Relaxed structures: Fm-3m Co2FeAl(100) on Pnnm CuSe2(101)

5 cells of Co2FeAl(100) on 2 of CuSe2(101), with [031] along [1-1-1]; the film is strained by −1.0% and −1.8% in the plane and +1.6% along its normal. The learned potential PET-MAD placed the film on the substrate, for up to three pairs of terminations. DFT then relaxed up to 6 Å on each side of the interface, with the rest of the substrate held and the rest of the film rigid, and the same atoms of each slab alone.

The interface (25 Al, 50 Co, 16 Cu, 25 Fe and 32 Se atoms), relaxed in r2SCAN+rVV10:
148
Lattice="6.1953 6.2471 0 -6.1953 6.2471 0 0 0 38.4" pbc="T T F"
Se 0.744 2.771 6.624
Se -3.842 5.895 6.628
Se 2.354 5.896 6.628
Se 0.744 9.018 6.624
Cu 0.123 0.475 7.396
Cu -3.223 3.602 7.401
Cu 2.972 3.603 7.401
Cu 0.123 6.722 7.396
Se -0.745 4.31 7.628
Se -2.352 7.436 7.632
Se 3.843 7.436 7.632
Se -0.745 10.557 7.628
Se 2.347 3.689 9.766
Se -5.447 6.812 9.764
Se 0.748 6.812 9.764
Se 2.347 9.936 9.766
Cu -0.048 4.447 10.162
Cu -3.052 7.575 10.168
Cu 3.143 7.575 10.168
Cu -0.048 10.694 10.162
Se -0.728 2.075 10.784
Se -2.369 5.199 10.784
Se 3.826 5.199 10.784
Se -0.728 8.322 10.784
Se -3.835 7.645 12.798
Se 2.358 7.641 12.8
Cu 0.049 2.115 13.094
Cu 0.027 8.355 13.111
Cu 3.168 5.341 13.18
Cu -2.998 5.35 13.19
Se 0.861 4.502 13.399
Se 0.899 10.736 13.418
Se -2.29 2.946 13.808
Se -2.309 9.209 13.806
Se 5.376 6.16 13.93
Se -0.825 6.181 14.007
Cu -3.95 3.983 15.325
Cu 2.204 4.078 15.301
Cu -0.927 1.741 15.45
Cu -0.981 8.072 15.481
Se 0.748 2.805 16.673
Se 0.633 9.212 16.737
Se 3.765 4.603 16.962
Se -2.355 4.345 17.055
Se -2.53 7.52 17.252
Se 3.657 7.599 17.262
Se -5.505 6.028 17.586
Se 0.667 6.027 17.617
Al 0.093 4.019 18.83
Al 1.397 8.05 18.844
Fe 1.427 1.762 18.933
Al -3.509 5.391 18.939
Al -2.345 9.263 18.921
Fe 2.703 5.414 19.002
Al 5.063 6.735 19.04
Fe 0.105 10.341 18.98
Fe -2.352 2.974 19.054
Fe -1.179 6.73 19.096
Co 0.763 6.049 20.334
Co -0.473 2.323 20.431
Co 1.983 3.553 20.389
Co -1.689 4.801 20.442
Co 4.479 4.832 20.438
Co -5.416 6.057 20.369
Co -2.978 7.306 20.433
Co 3.195 7.33 20.44
Co -0.487 8.583 20.409
Co 1.985 9.813 20.422
Al 1.371 1.684 21.878
Al -2.341 2.939 21.886
Fe 0.151 4.201 21.872
Fe -3.579 5.435 21.874
Al 2.602 5.44 21.867
Al -1.088 6.688 21.874
Fe 5.097 6.697 21.874
Fe 1.362 7.93 21.87
Fe -2.348 9.189 21.88
Al 0.138 10.452 21.883
Co -0.48 2.321 23.307
Co 1.997 3.565 23.304
Co -1.72 4.817 23.307
Co 4.468 4.816 23.306
Co -5.438 6.066 23.305
Co 0.758 6.065 23.306
Co -2.958 7.314 23.306
Co 3.231 7.312 23.305
Co -0.486 8.565 23.303
Co 1.992 9.808 23.306
Fe 1.375 1.691 24.738
Fe -2.342 2.941 24.738
Al 0.136 4.19 24.738
Al -3.581 5.44 24.738
Fe 2.614 5.44 24.738
Fe -1.103 6.689 24.738
Al 5.092 6.689 24.738
Al 1.375 7.939 24.738
Al -2.342 9.188 24.738
Fe 0.136 10.437 24.738
Co -0.483 2.316 26.17
Co 1.995 3.566 26.17
Co -1.722 4.815 26.17
Co 4.473 4.815 26.17
Co -5.439 6.064 26.17
Co 0.756 6.064 26.17
Co -2.961 7.314 26.17
Co 3.234 7.314 26.17
Co -0.483 8.563 26.17
Co 1.995 9.813 26.17
Al 1.375 1.691 27.603
Al -2.342 2.941 27.603
Fe 0.136 4.19 27.603
Fe -3.581 5.44 27.603
Al 2.614 5.44 27.603
Al -1.103 6.689 27.603
Fe 5.092 6.689 27.603
Fe 1.375 7.939 27.603
Fe -2.342 9.188 27.603
Al 0.136 10.437 27.603
Co -0.483 2.316 29.036
Co 1.995 3.566 29.036
Co -1.722 4.815 29.036
Co 4.473 4.815 29.036
Co -5.439 6.064 29.036
Co 0.756 6.064 29.036
Co -2.961 7.314 29.036
Co 3.234 7.314 29.036
Co -0.483 8.563 29.036
Co 1.995 9.813 29.036
Fe 1.375 1.691 30.468
Fe -2.342 2.941 30.468
Al 0.136 4.19 30.468
Al -3.581 5.44 30.468
Fe 2.614 5.44 30.468
Fe -1.103 6.689 30.468
Al 5.092 6.689 30.468
Al 1.375 7.939 30.468
Al -2.342 9.188 30.468
Fe 0.136 10.437 30.468
Co -0.483 2.316 31.901
Co 1.995 3.566 31.901
Co -1.722 4.815 31.901
Co 4.473 4.815 31.901
Co -5.439 6.064 31.901
Co 0.756 6.064 31.901
Co -2.961 7.314 31.901
Co 3.234 7.314 31.901
Co -0.483 8.563 31.901
Co 1.995 9.813 31.901

The strained slab of Fm-3m Co2FeAl(100) alone (25 Al, 50 Co and 25 Fe atoms), relaxed in r2SCAN+rVV10:
100
Lattice="6.1953 6.2471 0 -6.1953 6.2471 0 0 0 25.92" pbc="T T F"
Al 0.125 4.152 6.471
Al -3.592 5.402 6.471
Al 5.081 6.651 6.471
Al 1.364 7.901 6.471
Al -2.353 9.15 6.471
Fe 1.364 1.653 6.586
Fe -2.353 2.903 6.586
Fe 2.603 5.402 6.587
Fe -1.114 6.651 6.586
Fe 0.125 10.399 6.586
Co -0.495 2.278 7.883
Co 1.983 3.528 7.884
Co -1.734 4.777 7.884
Co 4.461 4.777 7.883
Co -5.451 6.026 7.884
Co 0.744 6.027 7.883
Co -2.973 7.276 7.883
Co 3.222 7.276 7.884
Co -0.495 8.525 7.884
Co 1.983 9.775 7.883
Al 1.364 1.653 9.38
Al -2.353 2.903 9.38
Fe 0.125 4.152 9.384
Fe -3.592 5.402 9.384
Al 2.603 5.402 9.38
Al -1.114 6.651 9.38
Fe 5.081 6.651 9.384
Fe 1.364 7.901 9.384
Fe -2.353 9.15 9.384
Al 0.125 10.399 9.38
Co -0.495 2.278 10.799
Co 1.983 3.528 10.797
Co -1.734 4.777 10.797
Co 4.462 4.777 10.799
Co -5.451 6.026 10.797
Co 0.744 6.026 10.799
Co -2.973 7.276 10.799
Co 3.222 7.276 10.797
Co -0.495 8.525 10.797
Co 1.983 9.775 10.799
Fe 1.364 1.653 12.244
Fe -2.353 2.903 12.244
Al 0.125 4.152 12.244
Al -3.592 5.401 12.244
Fe 2.603 5.402 12.244
Fe -1.114 6.651 12.244
Al 5.081 6.651 12.244
Al 1.364 7.9 12.244
Al -2.353 9.15 12.244
Fe 0.125 10.399 12.244
Co -0.495 2.278 13.676
Co 1.983 3.527 13.676
Co -1.734 4.777 13.676
Co 4.462 4.777 13.676
Co -5.451 6.026 13.676
Co 0.744 6.026 13.676
Co -2.973 7.276 13.676
Co 3.222 7.276 13.676
Co -0.495 8.525 13.676
Co 1.983 9.774 13.676
Al 1.364 1.653 15.109
Al -2.353 2.903 15.109
Fe 0.125 4.152 15.109
Fe -3.592 5.401 15.109
Al 2.603 5.402 15.109
Al -1.114 6.651 15.109
Fe 5.081 6.651 15.109
Fe 1.364 7.9 15.109
Fe -2.353 9.15 15.109
Al 0.125 10.399 15.109
Co -0.495 2.278 16.542
Co 1.983 3.527 16.542
Co -1.734 4.777 16.542
Co 4.462 4.777 16.542
Co -5.451 6.026 16.542
Co 0.744 6.026 16.542
Co -2.973 7.276 16.542
Co 3.222 7.276 16.542
Co -0.495 8.525 16.542
Co 1.983 9.774 16.542
Fe 1.364 1.653 17.975
Fe -2.353 2.903 17.975
Al 0.125 4.152 17.975
Al -3.592 5.401 17.975
Fe 2.603 5.402 17.975
Fe -1.114 6.651 17.975
Al 5.081 6.651 17.975
Al 1.364 7.9 17.975
Al -2.353 9.15 17.975
Fe 0.125 10.399 17.975
Co -0.495 2.278 19.407
Co 1.983 3.527 19.407
Co -1.734 4.777 19.407
Co 4.462 4.777 19.407
Co -5.451 6.026 19.407
Co 0.744 6.026 19.407
Co -2.973 7.276 19.407
Co 3.222 7.276 19.407
Co -0.495 8.525 19.407
Co 1.983 9.774 19.407

The strained slab of Fm-3m Co2FeAl(100) alone (25 Al, 50 Co and 25 Fe atoms), relaxed in r2SCAN+rVV10:
100
Lattice="6.1953 6.2471 0 -6.1953 6.2471 0 0 0 25.92" pbc="T T F"
Co -0.439 0.903 6.391
Co 2.039 2.152 6.392
Co -1.678 3.401 6.392
Co 0.8 4.651 6.391
Co -2.917 5.901 6.391
Co 3.278 5.9 6.392
Co -0.439 7.15 6.392
Co 2.039 8.399 6.391
Co -1.678 9.649 6.391
Co 0.8 10.898 6.392
Al 2.658 4.026 7.931
Al -1.059 5.276 7.931
Al -4.776 6.525 7.931
Al 3.897 7.774 7.931
Al 0.18 9.024 7.931
Fe 0.18 2.777 7.983
Fe -3.537 4.026 7.983
Fe 5.136 5.276 7.983
Fe 1.419 6.525 7.983
Fe -2.298 7.774 7.983
Co -0.439 0.903 9.378
Co 2.039 2.152 9.374
Co -1.678 3.401 9.374
Co 0.8 4.651 9.378
Co -2.918 5.9 9.378
Co 3.278 5.9 9.374
Co -0.439 7.15 9.374
Co 2.039 8.399 9.378
Co -1.678 9.649 9.378
Co 0.8 10.898 9.374
Al 0.18 2.777 10.825
Al -3.537 4.026 10.825
Fe 2.658 4.026 10.818
Fe -1.059 5.276 10.818
Al 5.136 5.276 10.825
Fe -4.776 6.525 10.818
Al 1.419 6.525 10.825
Al -2.298 7.774 10.825
Fe 3.897 7.774 10.818
Fe 0.18 9.024 10.818
Co -0.439 0.903 12.244
Co 2.039 2.152 12.244
Co -1.678 3.401 12.244
Co 0.8 4.651 12.244
Co -2.917 5.9 12.244
Co 3.278 5.9 12.244
Co -0.439 7.15 12.244
Co 2.039 8.399 12.244
Co -1.678 9.649 12.244
Co 0.8 10.898 12.244
Fe 0.18 2.777 13.676
Fe -3.537 4.026 13.676
Al 2.658 4.026 13.676
Al -1.059 5.276 13.676
Fe 5.136 5.276 13.676
Al -4.776 6.525 13.676
Fe 1.419 6.525 13.676
Fe -2.298 7.774 13.676
Al 3.897 7.774 13.676
Al 0.18 9.024 13.676
Co -0.439 0.903 15.109
Co 2.039 2.152 15.109
Co -1.678 3.401 15.109
Co 0.8 4.651 15.109
Co -2.917 5.9 15.109
Co 3.278 5.9 15.109
Co -0.439 7.15 15.109
Co 2.039 8.399 15.109
Co -1.678 9.649 15.109
Co 0.8 10.898 15.109
Al 0.18 2.777 16.542
Al -3.537 4.026 16.542
Fe 2.658 4.026 16.542
Fe -1.059 5.276 16.542
Al 5.136 5.276 16.542
Fe -4.776 6.525 16.542
Al 1.419 6.525 16.542
Al -2.298 7.774 16.542
Fe 3.897 7.774 16.542
Fe 0.18 9.024 16.542
Co -0.439 0.903 17.975
Co 2.039 2.152 17.975
Co -1.678 3.401 17.975
Co 0.8 4.651 17.975
Co -2.917 5.9 17.975
Co 3.278 5.9 17.975
Co -0.439 7.15 17.975
Co 2.039 8.399 17.975
Co -1.678 9.649 17.975
Co 0.8 10.898 17.975
Fe 0.18 2.777 19.407
Fe -3.537 4.026 19.407
Al 2.658 4.026 19.407
Al -1.059 5.276 19.407
Fe 5.136 5.276 19.407
Al -4.776 6.525 19.407
Fe 1.419 6.525 19.407
Fe -2.298 7.774 19.407
Al 3.897 7.774 19.407
Al 0.18 9.024 19.407
